Relaxed crystal structures

La2MnVO6 (C2/m), relaxed in r2SCAN+rVV10:
{"group": "I2/m", "cell": {"a": 5.654, "b": 5.594, "c": 7.694, "beta": 90.29}, "sites": [["La", "4i", 0.5125, 0, 0.2498], ["Mn", "2a", 0, 0, 0], ["V", "2c", 0, 0, 0.5], ["O", "4i", 0.0879, 0, 0.2639], ["O", "8j", 0.2589, 0.2556, 0.9506]]}

MnV(BO3)2 (P-1), relaxed in r2SCAN+rVV10:
{"group": "P-1", "cell": {"a": 4.581, "b": 4.588, "c": 5.418, "alpha": 89.93, "beta": 66.43, "gamma": 61.47}, "sites": [["Mn", "1a", 0, 0, 0], ["V", "1g", 0, 0.5, 0.5], ["B", "2i", 0.4874, 0.7621, 0.2529], ["O", "2i", 0.1991, 0.0609, 0.2473], ["O", "2i", 0.2078, 0.2414, 0.7501], ["O", "2i", 0.4715, 0.4736, 0.2623]]}

AlV3O6 (R3), relaxed in r2SCAN+rVV10:
{"group": "R3", "cell": {"a": 4.928, "c": 13.65}, "sites": [["Al", "3a", 0, 0, 0.149], ["V", "3a", 0, 0, 0.3486], ["V", "3a", 0, 0, 0.65], ["V", "3a", 0, 0, 0.8477], ["O", "9b", 0.2987, -0.0041, 0.2458], ["O", "9b", 0.6753, -0.0168, 0.7507]]}

La2MnVO6 (R-3), relaxed in r2SCAN+rVV10:
{"group": "R-3", "cell": {"a": 5.627, "c": 13.265}, "sites": [["La", "6c", 0, 0, 0.251], ["Mn", "3a", 0, 0, 0], ["V", "3b", 0, 0, 0.5], ["O", "18f", 0.4186, -0.0119, 0.2479]]}

Ac2MnVO6 (R-3), relaxed in r2SCAN+rVV10:
{"group": "R-3", "cell": {"a": 5.7, "c": 13.571}, "sites": [["Ac", "6c", 0, 0, 0.2506], ["Mn", "3a", 0, 0, 0], ["V", "3b", 0, 0, 0.5], ["O", "18f", 0.439, -0.0119, 0.247]]}

MnSc2VO6 (R3), relaxed in r2SCAN:
{"group": "R3", "cell": {"a": 5.216, "c": 14.024}, "sites": [["V", "3a", 0, 0, 0.157], ["Sc", "3a", 0, 0, 0.3635], ["Mn", "3a", 0, 0, 0.6478], ["Sc", "3a", 0, 0, 0.862], ["O", "9b", 0.2884, -0.002, 0.2541], ["O", "9b", 0.6704, -0.0283, 0.76]]}

MgCrV2O6 (R3), relaxed in r2SCAN+rVV10:
{"group": "R3", "cell": {"a": 4.955, "c": 13.748}, "sites": [["Mg", "3a", 0, 0, 0.143], ["V", "3a", 0, 0, 0.3461], ["V", "3a", 0, 0, 0.647], ["Cr", "3a", 0, 0, 0.8456], ["O", "9b", 0.3155, 0.0024, 0.2506], ["O", "9b", 0.7078, 0.0171, 0.7477]]}

ScV3O6 (R3), relaxed in r2SCAN+rVV10:
{"group": "R3", "cell": {"a": 5.068, "c": 13.929}, "sites": [["Sc", "3a", 0, 0, 0.144], ["V", "3a", 0, 0, 0.3468], ["V", "3a", 0, 0, 0.6513], ["V", "3a", 0, 0, 0.8501], ["O", "9b", 0.3156, 0.007, 0.2527], ["O", "9b", 0.71, 0.0188, 0.7502]]}
